Relaxed crystal structures

W5Se2 (I4/mmm), relaxed in r2SCAN+rVV10:
{"group": "I4/mmm", "cell": {"a": 3.161, "c": 24.332}, "sites": [["W", "2a", 0, 0, 0], ["W", "4e", 0, 0, 0.13], ["W", "4e", 0, 0, 0.4371], ["Se", "4e", 0, 0, 0.3121]]}

BeTe (P4/nmm), relaxed in r2SCAN+rVV10:
{"group": "P4/nmm", "origin": 2, "cell": {"a": 3.907, "c": 6.243}, "sites": [["Be", "2a", 0.75, 0.25, 0], ["Te", "2c", 0.25, 0.25, 0.2441]]}

HfTe (R-3m), relaxed in r2SCAN+rVV10:
{"group": "R-3m", "cell": {"a": 3.736, "c": 27.946}, "sites": [["Hf", "6c", 0, 0, 0.21], ["Te", "6c", 0, 0, 0.3915]]}
